Relaxed structures: C2/c Cu6Sn5(001) on Fm-3m CoSi2(110)

3 cells of Cu6Sn5(001) on 6 of CoSi2(110), with [1-10] along [1-1-2]; the film is strained by +3.7% and −3.0% in the plane and −0.4% along its normal. The learned potential PET-MAD placed the film on the substrate, for up to three pairs of terminations. DFT then relaxed up to 6 Å on each side of the interface, with the rest of the substrate held and the rest of the film rigid, and the same atoms of each slab alone.

The interface (42 Co, 54 Cu, 84 Si and 45 Sn atoms), relaxed in r2SCAN+rVV10:
225
Lattice="3.7533 5.3079 0 -15.0131 10.6159 0 0 0 40.32" pbc="T T F"
Co -0.004 0.003 7.07
Si -5.633 4.032 7.134
Si -1.88 4.032 7.134
Si 1.873 4.032 7.134
Co -7.511 5.311 7.07
Co -3.758 5.311 7.07
Co -0.005 5.311 7.07
Si -5.633 6.587 7.139
Si -1.879 6.587 7.139
Si 1.874 6.587 7.139
Si -13.14 9.34 7.134
Si -9.387 9.34 7.134
Si -5.633 9.34 7.134
Co -11.264 10.619 7.07
Co -7.511 10.619 7.07
Si -13.139 11.895 7.139
Si -9.386 11.895 7.139
Si -5.633 11.895 7.139
Si 0 1.322 8.913
Co -1.877 2.657 8.94
Co 1.876 2.657 8.94
Si -3.753 3.993 8.913
Si 0 3.993 8.913
Si -7.506 6.63 8.913
Si -3.753 6.63 8.913
Si 0 6.63 8.913
Co -9.384 7.964 8.94
Co -5.631 7.964 8.94
Co -1.877 7.964 8.94
Si -11.26 9.3 8.913
Si -7.507 9.3 8.913
Si -3.753 9.3 8.913
Si -11.26 11.938 8.913
Si -7.506 11.938 8.913
Co -9.384 13.272 8.94
Si -11.26 14.608 8.913
Co -0.002 0.001 10.781
Si -1.877 1.327 10.813
Si -5.63 3.987 10.815
Si -1.877 3.987 10.815
Si 1.876 3.987 10.815
Co -3.755 5.309 10.781
Co -0.002 5.309 10.781
Si -9.384 6.635 10.813
Si -5.63 6.635 10.813
Si -1.877 6.635 10.813
Si -13.137 9.294 10.815
Si -9.383 9.294 10.815
Si -5.63 9.294 10.815
Co -11.262 10.616 10.781
Co -7.509 10.616 10.781
Co -3.755 10.616 10.781
Si -13.137 11.943 10.813
Si -9.384 11.943 10.813
Si 0 1.327 12.664
Co -1.877 2.654 12.664
Co 1.877 2.654 12.664
Si -3.753 3.981 12.664
Si 0 3.981 12.664
Si -7.506 6.635 12.664
Si -3.753 6.635 12.664
Si 0 6.635 12.664
Co -9.383 7.962 12.664
Co -5.63 7.962 12.664
Co -1.877 7.962 12.664
Si -11.26 9.289 12.664
Si -7.506 9.289 12.664
Si -3.753 9.289 12.664
Si -11.26 11.943 12.664
Si -7.507 11.943 12.664
Co -9.383 13.27 12.664
Si -11.26 14.597 12.664
Si -1.88 3.999 14.512
Co 0.007 5.306 14.533
Si -9.375 6.63 14.52
Si -1.88 6.637 14.546
Si 1.884 6.628 14.525
Si -9.393 9.312 14.511
Si -1.877 9.288 14.538
Co -7.503 10.62 14.54
Co -3.754 10.608 14.536
Si -13.149 11.948 14.548
Si -9.396 11.937 14.531
Co -11.261 15.91 14.542
Si 1.878 3.966 14.553
Co -3.764 5.319 14.555
Si -5.632 6.642 14.553
Si -5.63 9.271 14.566
Co -11.282 10.602 14.576
Si -9.397 14.578 14.554
Si -0.009 1.315 16.393
Co -1.867 2.674 16.372
Si -3.752 4.009 16.414
Si 0.022 4.018 16.412
Si -7.484 6.609 16.4
Si -0.011 6.644 16.376
Co -9.357 7.998 16.354
Co -1.879 7.97 16.436
Si -7.506 9.324 16.414
Si -3.75 9.303 16.404
Si -11.324 11.883 16.439
Si -7.494 11.953 16.386
Co -9.422 13.237 16.43
Si -11.282 14.619 16.439
Co 1.861 2.636 16.47
Si -3.761 6.597 16.464
Co -5.625 7.932 16.502
Si -11.294 9.287 16.488
Si -1.831 4.081 18.079
Si -9.321 6.64 18.093
Si -9.464 11.831 18.113
Si -1.944 1.377 18.184
Si -5.574 4.017 18.214
Si 1.824 4.069 18.238
Si -1.93 6.645 18.239
Si -5.684 9.344 18.173
Co -0.05 0.069 18.297
Co -0.035 5.413 18.309
Si -9.357 9.244 18.263
Co -3.767 10.581 18.3
Co -7.507 10.679 18.332
Si -13.113 11.955 18.33
Si -9.51 14.55 18.31
Co -3.718 5.272 18.41
Si -5.624 6.587 18.365
Co -11.325 10.498 18.531
Cu -10.451 7.705 19.776
Cu -10.8 12.706 19.804
Cu -2.282 3.369 20.149
Cu -5.535 10.752 20.134
Sn -0.282 1.628 20.317
Cu 2.049 3.03 20.297
Sn -3.448 8.998 20.354
Cu -6.873 6.405 20.482
Cu -4.318 6.557 20.492
Cu -4.553 4.063 20.601
Cu -0.044 4.209 20.612
Sn -0.134 6.753 20.596
Sn -8.547 11.116 20.584
Cu -8.848 13.917 20.572
Sn -12.337 11.114 21.305
Sn -6.23 8.673 21.558
Cu -10.472 9.282 21.58
Cu 1.957 5.235 21.726
Sn -2.436 5.189 22.028
Sn -8.881 7.145 22.128
Sn -11.03 14.101 22.149
Cu -2.084 7.823 22.301
Cu 0.385 0.83 22.669
Cu -8.386 9.775 22.744
Sn -5.715 5.374 22.889
Sn 0.518 3.58 23.197
Sn -8.154 12.684 23.181
Cu -3.864 3.508 23.569
Cu -6.319 10.612 23.692
Cu -12.578 12.368 23.714
Sn -1.931 1.519 23.814
Sn -4.28 8.554 23.842
Sn -10.58 10.44 23.924
Cu -7.862 5.956 24.513
Cu -1.698 4.228 24.552
Cu -10.41 13.093 24.593
Sn -1.579 6.941 24.804
Sn -7.807 8.648 24.985
Sn -14.091 10.451 24.991
Cu 0.443 5.175 25.512
Cu -5.812 6.944 25.512
Cu -12.068 8.713 25.512
Cu -3.022 2.473 25.97
Sn -3.923 5.017 25.966
Cu -5.525 9.55 25.97
Cu -11.78 11.32 25.97
Sn -6.426 12.094 25.966
Sn -12.681 13.864 25.966
Cu 2.591 5.932 26.421
Cu -3.665 7.702 26.421
Cu -9.92 9.471 26.421
Sn -0.72 3.289 27.016
Sn -6.976 5.059 27.016
Sn -9.478 12.136 27.016
Cu -1.438 8.33 27.33
Cu -7.693 10.099 27.33
Cu -13.949 11.869 27.33
Sn 0.38 6.285 28.104
Sn -5.876 8.054 28.104
Sn -12.131 9.823 28.104
Cu -3.091 3.729 28.386
Cu -5.593 10.806 28.386
Cu -11.848 12.575 28.386
Sn -2.766 6.472 28.632
Sn -9.021 8.241 28.632
Sn -11.523 15.318 28.632
Cu -0.981 4.465 29.441
Cu -7.236 6.235 29.441
Cu -9.738 13.312 29.441
Sn 0.791 2.438 29.748
Sn -5.464 4.207 29.748
Sn -7.966 11.284 29.748
Cu 1.266 5.026 30.325
Cu -4.99 6.795 30.325
Cu -11.245 8.565 30.325
Sn -2.26 2.393 30.738
Cu -3.113 4.996 30.727
Cu -9.368 6.766 30.727
Sn -4.762 9.471 30.738
Sn -11.018 11.24 30.738
Cu -11.87 13.843 30.727
Cu -0.329 0.47 31.172
Cu -2.831 7.548 31.172
Cu -9.087 9.317 31.172
Sn -0.762 5.806 31.972
Sn -7.017 7.576 31.972
Sn -9.52 14.653 31.972
Cu -4.508 3.22 32.073
Cu -7.01 10.298 32.073
Cu -13.265 12.067 32.073
Cu -2.296 3.937 32.885
Cu -4.799 11.014 32.885
Cu -11.054 12.784 32.885
Sn 1.999 4.168 32.989
Sn -4.256 5.938 32.989
Sn -10.512 7.707 32.989
Sn -0.497 2.084 33.347
Sn -2.999 9.161 33.347
Sn -9.254 10.931 33.347

The strained slab of C2/c Cu6Sn5(001) alone (54 Cu and 45 Sn atoms), relaxed in r2SCAN+rVV10:
99
Lattice="3.7533 5.3079 0 -15.0131 10.6159 0 0 0 26.88" pbc="T T F"
Sn -0.568 1.857 6.793
Sn -3.069 8.936 6.793
Sn -9.325 10.705 6.793
Cu -2.399 3.727 6.877
Cu -4.901 10.805 6.877
Cu -11.157 12.574 6.877
Cu -0.163 4.409 7.571
Cu -6.418 6.179 7.57
Cu -8.92 13.257 7.57
Sn 0.005 7.1 7.84
Sn -6.251 8.87 7.839
Sn -12.507 10.639 7.839
Cu 1.679 2.661 7.88
Cu -4.576 4.431 7.879
Cu -7.078 11.508 7.879
Cu 1.99 5.275 8.306
Cu -4.265 7.045 8.306
Cu -10.521 8.815 8.306
Sn -2.304 5.326 8.897
Sn -8.56 7.095 8.897
Sn -11.062 14.172 8.898
Cu 0.339 0.924 9.265
Cu -2.163 8.002 9.265
Cu -8.419 9.771 9.264
Sn 0.511 3.599 10.023
Sn -5.744 5.369 10.023
Sn -8.246 12.446 10.023
Cu -3.803 3.43 10.294
Cu -6.305 10.507 10.295
Cu -12.561 12.276 10.294
Sn -1.908 1.501 10.514
Sn -4.411 8.579 10.514
Sn -10.665 10.348 10.514
Cu -1.701 4.237 11.311
Cu -7.957 6.006 11.311
Cu -10.459 13.083 11.311
Sn -1.603 6.938 11.648
Sn -7.858 8.708 11.648
Sn -14.113 10.477 11.648
Cu 0.428 5.17 12.228
Cu -5.827 6.939 12.228
Cu -12.083 8.709 12.228
Cu -3.038 2.469 12.687
Sn -3.939 5.012 12.683
Cu -5.54 9.546 12.687
Cu -11.795 11.315 12.687
Sn -6.441 12.09 12.683
Sn -12.696 13.859 12.683
Cu 2.575 5.928 13.138
Cu -3.68 7.697 13.138
Cu -9.936 9.466 13.138
Sn -0.735 3.285 13.732
Sn -6.991 5.054 13.732
Sn -9.493 12.131 13.732
Cu -1.453 8.325 14.047
Cu -7.708 10.095 14.047
Cu -13.964 11.864 14.047
Sn 0.364 6.28 14.821
Sn -5.891 8.049 14.821
Sn -12.147 9.819 14.821
Cu -3.106 3.724 15.103
Cu -5.608 10.802 15.103
Cu -11.864 12.571 15.103
Sn -2.781 6.467 15.349
Sn -9.036 8.236 15.349
Sn -11.539 15.314 15.349
Cu -0.996 4.46 16.157
Cu -7.251 6.23 16.157
Cu -9.753 13.307 16.157
Sn 0.776 2.433 16.464
Sn -5.479 4.203 16.464
Sn -7.981 11.28 16.464
Cu 1.251 5.021 17.042
Cu -5.005 6.791 17.042
Cu -11.26 8.56 17.042
Cu -3.128 4.992 17.444
Cu -9.383 6.761 17.444
Cu -11.886 13.838 17.444
Sn -2.275 2.389 17.455
Sn -4.777 9.466 17.455
Sn -11.033 11.235 17.455
Cu -0.344 0.466 17.889
Cu -2.847 7.543 17.889
Cu -9.102 9.312 17.889
Sn -0.777 5.802 18.688
Sn -7.033 7.571 18.688
Sn -9.535 14.648 18.688
Cu -4.523 3.216 18.79
Cu -7.025 10.293 18.79
Cu -13.28 12.062 18.79
Cu -2.312 3.932 19.601
Cu -4.814 11.009 19.601
Cu -11.069 12.779 19.601
Sn 1.984 4.163 19.706
Sn -4.271 5.933 19.706
Sn -10.527 7.702 19.706
Sn -0.512 2.079 20.064
Sn -3.014 9.157 20.064
Sn -9.27 10.926 20.064

The interface (42 Co, 54 Cu, 84 Si and 45 Sn atoms), relaxed in r2SCAN+rVV10:
225
Lattice="3.7533 5.3079 0 -15.0131 10.6159 0 0 0 40.32" pbc="T T F"
Co -0.004 0.003 6.992
Co -7.511 5.311 6.992
Co -3.758 5.311 6.992
Co -0.005 5.311 6.992
Co -11.264 10.619 6.992
Co -7.511 10.619 6.992
Si -5.633 4.032 7.056
Si -1.88 4.032 7.056
Si 1.873 4.032 7.056
Si -5.633 6.587 7.061
Si -1.879 6.587 7.061
Si 1.874 6.587 7.061
Si -13.14 9.34 7.056
Si -9.387 9.34 7.056
Si -5.633 9.34 7.056
Si -13.139 11.895 7.061
Si -9.386 11.895 7.061
Si -5.633 11.895 7.061
Si 0 1.322 8.835
Si -3.753 3.993 8.835
Si 0 3.993 8.835
Si -7.506 6.63 8.835
Si -3.753 6.63 8.835
Si 0 6.63 8.835
Si -11.26 9.3 8.835
Si -7.507 9.3 8.835
Si -3.753 9.3 8.835
Si -11.26 11.938 8.835
Si -7.506 11.938 8.835
Si -11.26 14.608 8.835
Co -1.877 2.657 8.862
Co 1.876 2.657 8.862
Co -9.384 7.964 8.862
Co -5.631 7.964 8.862
Co -1.877 7.964 8.862
Co -9.384 13.272 8.862
Co -0.002 0.001 10.703
Si -1.877 1.327 10.736
Si -5.63 3.987 10.737
Si -1.877 3.987 10.737
Si 1.876 3.987 10.737
Co -3.755 5.309 10.703
Co -0.002 5.309 10.703
Si -9.384 6.635 10.736
Si -5.63 6.635 10.736
Si -1.877 6.635 10.736
Si -13.137 9.294 10.737
Si -9.383 9.294 10.737
Si -5.63 9.294 10.737
Co -11.262 10.616 10.703
Co -7.509 10.616 10.703
Co -3.755 10.616 10.703
Si -13.137 11.943 10.736
Si -9.384 11.943 10.736
Si 0 1.327 12.586
Co -1.877 2.654 12.586
Co 1.877 2.654 12.586
Si -3.753 3.981 12.586
Si 0 3.981 12.586
Si -7.506 6.635 12.586
Si -3.753 6.635 12.586
Si 0 6.635 12.586
Co -9.383 7.962 12.586
Co -5.63 7.962 12.586
Co -1.877 7.962 12.586
Si -11.26 9.289 12.586
Si -7.506 9.289 12.586
Si -3.753 9.289 12.586
Si -11.26 11.943 12.586
Si -7.507 11.943 12.586
Co -9.383 13.27 12.586
Si -11.26 14.597 12.586
Si -5.63 3.998 14.44
Co 0.007 5.3 14.45
Si -1.869 6.63 14.444
Si -9.394 14.599 14.45
Co 0.004 0.012 14.481
Si -1.877 1.33 14.46
Si -1.877 3.983 14.459
Si 1.882 3.986 14.454
Co -3.748 5.316 14.451
Si -5.639 6.631 14.463
Si -9.386 9.257 14.489
Si -5.638 9.285 14.461
Co -11.259 10.598 14.49
Co -7.521 10.611 14.46
Co -3.768 10.616 14.479
Si -13.126 11.946 14.458
Si -9.389 11.936 14.454
Si -5.641 11.943 14.482
Si 0.005 1.331 16.339
Co -1.912 2.652 16.347
Si -3.731 4.025 16.325
Si -0.007 3.969 16.304
Si -3.757 6.641 16.309
Si -0.018 6.597 16.314
Co -5.637 7.949 16.346
Co -1.847 7.978 16.299
Si -7.494 9.294 16.319
Si -3.745 9.298 16.345
Si -7.521 11.912 16.345
Co -13.104 13.28 16.325
Co -9.413 13.276 16.328
Si -7.528 6.583 16.383
Co -9.39 7.918 16.427
Si -11.276 9.297 16.363
Si -11.269 11.894 16.37
Si -11.283 14.662 16.375
Si -5.574 4.063 18.047
Si -5.679 6.617 18.144
Si -1.886 6.613 18.078
Si 1.824 6.589 18.107
Si -9.397 9.329 18.065
Si -5.604 9.31 18.115
Si -9.433 12.003 18.132
Si -9.428 14.614 18.079
Si 1.876 3.969 18.222
Co -0.022 5.235 18.185
Co -3.767 5.38 18.221
Co -7.523 10.603 18.199
Si -13.11 12.056 18.177
Si -1.965 3.995 18.267
Co -3.729 10.567 18.316
Si -5.613 11.881 18.326
Co 0.007 0.094 18.358
Co -11.297 10.567 18.387
Cu -0.213 2.663 19.261
Cu -2.311 8.244 19.923
Cu -9.174 10.755 19.977
Cu -3.747 3.938 20.201
Sn -0.278 6.65 20.295
Sn -7.208 8.947 20.266
Cu -12.988 13.328 20.389
Cu -8.164 6.555 20.48
Sn -4.168 6.678 20.505
Sn -13.171 10.584 20.456
Cu -6.911 11.652 20.466
Sn -10.638 8.883 20.685
Sn 2.539 5.449 20.795
Sn -2.945 10.023 21.621
Cu -2.169 5.183 21.663
Cu -10.938 13.998 21.727
Sn -0.418 3.111 21.831
Sn -9.243 12.022 22.092
Cu -6.243 7.392 22.208
Cu 0.026 5.664 22.665
Cu -12.48 9.281 22.661
Sn -5.833 10.285 22.654
Sn -3.427 3.108 22.859
Cu 1.888 3.891 22.859
Cu -4.427 5.607 22.85
Cu -6.804 12.715 22.916
Sn -12.208 11.997 22.974
Cu -4.144 8.287 23.328
Cu -1.536 1.212 23.381
Cu -10.266 9.936 23.429
Sn -8.201 8.206 23.855
Sn -2.136 6.553 23.972
Sn -10.844 15.406 24.031
Cu -1.936 9.197 24.216
Cu 0.587 2.15 24.284
Cu -8.114 10.895 24.255
Sn -5.56 6.646 24.954
Sn 0.761 4.837 25.063
Sn -11.757 8.333 25.087
Cu -3.56 4.671 25.306
Cu -6.062 11.748 25.306
Cu -12.318 13.518 25.306
Sn -1.613 2.716 25.586
Sn -4.116 9.793 25.586
Sn -10.371 11.562 25.586
Cu -1.481 5.44 26.36
Cu -7.736 7.21 26.36
Cu -10.238 14.287 26.36
Sn -1.371 8.149 26.678
Sn -7.626 9.919 26.678
Sn -13.882 11.688 26.678
Cu 0.644 6.356 27.269
Cu -5.611 8.125 27.269
Cu -11.867 9.894 27.269
Cu -2.821 3.654 27.728
Sn 2.533 4.429 27.724
Sn -3.722 6.198 27.724
Sn -9.978 7.967 27.724
Cu -5.323 10.731 27.728
Cu -11.579 12.501 27.728
Cu -0.962 1.805 28.179
Cu -3.464 8.882 28.179
Cu -9.719 10.652 28.179
Sn -0.479 4.437 28.772
Sn -6.734 6.207 28.772
Sn -9.236 13.284 28.772
Cu 1.27 2.435 29.097
Cu -4.986 4.205 29.097
Cu -7.488 11.282 29.097
Sn 0.627 7.514 29.907
Sn -5.628 9.283 29.907
Sn -11.884 11.052 29.907
Cu -2.858 4.882 30.104
Cu -9.113 6.652 30.104
Cu -11.615 13.729 30.104
Sn -0.039 0.521 30.323
Sn -2.542 7.598 30.323
Sn -8.797 9.368 30.323
Cu -0.733 5.601 31.122
Cu -6.988 7.37 31.122
Cu -9.49 14.447 31.122
Sn 1.069 3.563 31.619
Sn -5.187 5.332 31.619
Sn -7.689 12.409 31.619
Cu 1.48 6.161 32.057
Cu -4.775 7.93 32.057
Cu -11.03 9.7 32.057
Cu -2.861 6.147 32.446
Cu -9.117 7.916 32.446
Cu -11.619 14.994 32.446
Sn -1.968 3.61 32.543
Sn -4.471 10.687 32.543
Sn -10.726 12.457 32.543
Cu -0.117 1.613 32.775
Cu -2.62 8.69 32.775
Cu -8.875 10.46 32.775
Sn -0.614 7.16 33.417
Sn -6.87 8.929 33.417
Sn -13.125 10.698 33.417

The strained slab of C2/c Cu6Sn5(001) alone (54 Cu and 45 Sn atoms), relaxed in r2SCAN+rVV10:
99
Lattice="3.7533 5.3079 0 -15.0131 10.6159 0 0 0 26.88" pbc="T T F"
Cu -0.017 1.489 6.654
Cu -2.536 8.569 6.66
Cu -8.807 10.354 6.666
Sn -0.624 6.875 6.973
Sn -6.901 8.647 6.971
Sn -13.123 10.415 6.97
Sn 2.018 5.104 7.348
Sn -4.24 6.855 7.338
Sn -10.492 8.609 7.315
Cu -4.302 4.244 7.509
Cu -6.813 11.32 7.515
Cu -13.057 13.107 7.512
Cu -2.193 5.177 8.366
Cu -8.448 6.931 8.373
Cu -10.948 14.026 8.375
Sn -0.476 3.114 8.571
Sn -6.728 4.878 8.581
Sn -9.232 11.964 8.597
Cu 0.056 5.688 9.282
Cu -6.197 7.456 9.273
Cu -12.45 9.231 9.274
Sn -3.436 3.059 9.673
Cu 1.902 3.877 9.724
Cu -4.352 5.642 9.724
Sn -5.939 10.134 9.673
Sn -12.195 11.908 9.669
Cu -6.849 12.732 9.72
Cu -1.529 1.134 10.106
Cu -4.032 8.204 10.108
Cu -10.29 9.977 10.124
Sn -2.038 6.491 10.716
Sn -8.29 8.26 10.714
Sn -10.795 15.342 10.718
Cu 0.578 2.115 11.022
Cu -1.926 9.188 11.026
Cu -8.178 10.958 11.022
Sn 0.717 4.837 11.823
Sn -5.538 6.606 11.821
Sn -11.795 8.373 11.822
Cu -3.572 4.648 12.088
Cu -6.074 11.726 12.088
Cu -12.329 13.495 12.088
Sn -1.625 2.693 12.368
Sn -4.127 9.77 12.368
Sn -10.383 11.54 12.368
Cu -1.492 5.417 13.141
Cu -7.748 7.187 13.141
Cu -10.25 14.264 13.141
Sn -1.382 8.127 13.46
Sn -7.638 9.896 13.46
Sn -13.893 11.665 13.46
Cu 0.633 6.333 14.05
Cu -5.623 8.102 14.05
Cu -11.878 9.872 14.05
Cu -2.833 3.631 14.509
Sn 2.522 4.406 14.505
Sn -3.734 6.175 14.505
Sn -9.989 7.945 14.505
Cu -5.335 10.709 14.509
Cu -11.59 12.478 14.509
Cu -0.973 1.782 14.96
Cu -3.475 8.86 14.96
Cu -9.731 10.629 14.96
Sn -0.49 4.415 15.553
Sn -6.745 6.184 15.553
Sn -9.248 13.261 15.553
Cu 1.258 2.413 15.878
Cu -4.997 4.182 15.878
Cu -7.499 11.259 15.878
Sn 0.616 7.491 16.688
Sn -5.64 9.26 16.688
Sn -11.895 11.03 16.688
Cu -2.869 4.859 16.886
Cu -9.124 6.629 16.886
Cu -11.627 13.706 16.886
Sn -0.051 0.498 17.105
Sn -2.553 7.576 17.105
Sn -8.809 9.345 17.105
Cu -0.744 5.578 17.904
Cu -7 7.347 17.904
Cu -9.502 14.425 17.904
Sn 1.057 3.54 18.4
Sn -5.198 5.309 18.4
Sn -7.701 12.387 18.4
Cu 1.469 6.138 18.838
Cu -4.786 7.908 18.838
Cu -11.042 9.677 18.838
Cu -2.873 6.124 19.227
Cu -9.128 7.894 19.227
Cu -11.63 14.971 19.227
Sn -1.98 3.588 19.325
Sn -4.482 10.665 19.325
Sn -10.738 12.434 19.325
Cu -0.129 1.591 19.556
Cu -2.631 8.668 19.556
Cu -8.886 10.437 19.556
Sn -0.626 7.137 20.198
Sn -6.881 8.906 20.198
Sn -13.137 10.675 20.198

The interface (42 Co, 54 Cu, 84 Si and 45 Sn atoms), relaxed in r2SCAN+rVV10:
225
Lattice="3.7533 5.3079 0 -15.0131 10.6159 0 0 0 40.32" pbc="T T F"
Co -0.004 0.003 7.061
Si -5.633 4.032 7.125
Si -1.88 4.032 7.125
Si 1.873 4.032 7.125
Co -7.511 5.311 7.061
Co -3.758 5.311 7.061
Co -0.005 5.311 7.061
Si -5.633 6.587 7.13
Si -1.879 6.587 7.13
Si 1.874 6.587 7.13
Si -13.14 9.34 7.125
Si -9.387 9.34 7.125
Si -5.633 9.34 7.125
Co -11.264 10.619 7.061
Co -7.511 10.619 7.061
Si -13.139 11.895 7.13
Si -9.386 11.895 7.13
Si -5.633 11.895 7.13
Si 0 1.322 8.904
Co -1.877 2.657 8.93
Co 1.876 2.657 8.93
Si -3.753 3.993 8.904
Si 0 3.993 8.904
Si -7.506 6.63 8.904
Si -3.753 6.63 8.904
Si 0 6.63 8.904
Co -9.384 7.964 8.93
Co -5.631 7.964 8.93
Co -1.877 7.964 8.93
Si -11.26 9.3 8.904
Si -7.507 9.3 8.904
Si -3.753 9.3 8.904
Si -11.26 11.938 8.904
Si -7.506 11.938 8.904
Co -9.384 13.272 8.93
Si -11.26 14.608 8.904
Co -0.002 0.001 10.771
Si -1.877 1.327 10.804
Si -5.63 3.987 10.806
Si -1.877 3.987 10.806
Si 1.876 3.987 10.806
Co -3.755 5.309 10.771
Co -0.002 5.309 10.771
Si -9.384 6.635 10.804
Si -5.63 6.635 10.804
Si -1.877 6.635 10.804
Si -13.137 9.294 10.806
Si -9.383 9.294 10.806
Si -5.63 9.294 10.806
Co -11.262 10.616 10.771
Co -7.509 10.616 10.771
Co -3.755 10.616 10.771
Si -13.137 11.943 10.804
Si -9.384 11.943 10.804
Si 0 1.327 12.655
Co -1.877 2.654 12.655
Co 1.877 2.654 12.655
Si -3.753 3.981 12.655
Si 0 3.981 12.655
Si -7.506 6.635 12.655
Si -3.753 6.635 12.655
Si 0 6.635 12.655
Co -9.383 7.962 12.655
Co -5.63 7.962 12.655
Co -1.877 7.962 12.655
Si -11.26 9.289 12.655
Si -7.506 9.289 12.655
Si -3.753 9.289 12.655
Si -11.26 11.943 12.655
Si -7.507 11.943 12.655
Co -9.383 13.27 12.655
Si -11.26 14.597 12.655
Co 0.004 0.009 14.533
Si -1.873 1.333 14.525
Si -1.875 3.991 14.527
Si -5.635 6.632 14.545
Si -9.396 9.287 14.521
Si -5.632 9.273 14.539
Si -1.875 9.284 14.536
Co -11.268 10.62 14.51
Co -7.509 10.603 14.514
Co -3.755 10.604 14.515
Si -9.381 11.936 14.518
Si -5.629 11.925 14.52
Si -13.133 11.959 14.541
Si -9.388 14.597 14.527
Si 1.883 3.981 14.551
Co -3.755 5.312 14.565
Co 0.006 5.314 14.553
Si -1.879 6.643 14.551
Si 0.011 1.32 16.396
Co -1.863 2.67 16.397
Si 0.03 4.013 16.437
Si -7.515 6.612 16.387
Si 0 6.626 16.441
Co -9.393 7.942 16.396
Co -5.647 7.941 16.449
Co -1.88 7.974 16.441
Si -11.274 9.276 16.351
Si -7.536 9.293 16.367
Si -3.76 9.299 16.384
Si -11.232 11.905 16.377
Si -7.506 11.922 16.37
Co -9.39 13.258 16.404
Si -11.242 14.613 16.402
Si -3.759 4.021 16.462
Si -3.782 6.614 16.473
Co -13.114 13.282 16.48
Si -1.869 4.038 18.144
Si 1.91 6.535 18.116
Si -5.683 9.382 18.095
Si -13.097 11.814 18.109
Si -5.633 4.068 18.213
Co -7.525 5.321 18.249
Si -1.892 6.642 18.222
Si -9.385 9.299 18.158
Co -11.237 10.535 18.236
Co -7.537 10.627 18.246
Si -9.384 11.889 18.171
Si 1.901 4.014 18.321
Si -9.411 6.656 18.278
Si -9.341 14.542 18.279
Co -11.222 15.892 18.287
Co 0.004 5.312 18.371
Co -3.77 5.362 18.442
Si -5.694 6.691 18.43
Cu -7.847 6.907 20.144
Cu -1.81 5.21 20.223
Cu -10.648 14.327 20.264
Sn -2.192 2.52 20.374
Cu -11.851 9.195 20.421
Sn -4.242 9.492 20.361
Sn -11.21 11.767 20.381
Sn -7.664 9.712 20.541
Sn 0.653 1.089 20.566
Sn -1.421 8.011 20.638
Sn -4.202 5.704 21.166
Sn -10.263 7.303 21.236
Cu -5.896 7.749 21.275
Sn 1.985 3.857 21.382
Cu 0.237 5.832 21.362
Cu -10.004 10.071 22.113
Cu -1.304 1.16 22.413
Cu -3.703 8.133 22.403
Sn -9.478 13.023 22.459
Cu -1.95 6.374 22.643
Cu -8.122 8.226 22.58
Cu -10.677 15.354 22.651
Sn -0.989 3.932 22.786
Sn -7.124 5.779 22.751
Cu -7.824 10.917 23.006
Cu 0.938 2.009 23.116
Cu -5.293 3.83 23.065
Sn -12.021 10.877 23.634
Sn -5.822 9.129 23.722
Sn 0.352 7.311 23.753
Cu -3.212 4.693 24.031
Cu -5.694 11.824 23.972
Cu -11.917 13.53 23.981
Sn -9.325 9.275 24.678
Sn 3.206 5.624 24.823
Sn -3.038 7.419 24.812
Cu -9.829 14.356 25.003
Cu -1.125 5.49 25.105
Cu -7.376 7.32 25.075
Sn 0.873 3.531 25.332
Sn -5.383 5.3 25.332
Sn -7.885 12.378 25.332
Cu 1.006 6.255 26.106
Cu -5.25 8.025 26.106
Cu -11.505 9.794 26.106
Sn -2.638 3.657 26.424
Sn -5.14 10.734 26.424
Sn -11.395 12.503 26.424
Cu -0.623 1.863 27.015
Cu -3.125 8.94 27.015
Cu -9.38 10.709 27.015
Cu -0.335 4.469 27.473
Cu -6.59 6.239 27.473
Sn -1.236 7.013 27.469
Sn -7.491 8.783 27.469
Sn -13.747 10.552 27.469
Cu -9.092 13.316 27.473
Cu 1.525 2.62 27.924
Cu -4.731 4.39 27.924
Cu -7.233 11.467 27.924
Sn 1.968 5.286 28.519
Sn -4.288 7.055 28.519
Sn -10.544 8.824 28.519
Cu -2.507 5.017 28.841
Cu -8.762 6.787 28.841
Cu -11.264 13.864 28.841
Sn -0.64 3.024 29.643
Sn -3.142 10.101 29.643
Sn -9.398 11.87 29.643
Cu -0.373 5.696 29.871
Cu -6.629 7.465 29.871
Cu -12.884 9.234 29.871
Sn -3.828 3.109 30.108
Sn -6.33 10.186 30.108
Sn -12.585 11.956 30.108
Cu 1.738 6.472 30.895
Cu -4.517 8.241 30.895
Cu -10.773 10.01 30.895
Sn -2.733 6.256 31.249
Sn -8.988 8.026 31.249
Sn -11.49 15.103 31.249
Cu 0.225 1.737 31.84
Cu -2.277 8.815 31.84
Cu -8.533 10.584 31.84
Sn 0.613 4.389 32.277
Sn -5.643 6.158 32.277
Cu -0.402 6.968 32.254
Cu -6.658 8.738 32.254
Cu -12.913 10.507 32.254
Sn -8.145 13.236 32.277
Cu -3.818 4.198 32.561
Cu -6.32 11.275 32.561
Cu -12.576 13.044 32.561
Sn -1.903 2.464 33.349
Cu -1.645 5.048 33.257
Cu -7.901 6.817 33.257
Sn -4.405 9.542 33.349
Sn -10.66 11.311 33.349
Cu -10.403 13.894 33.257
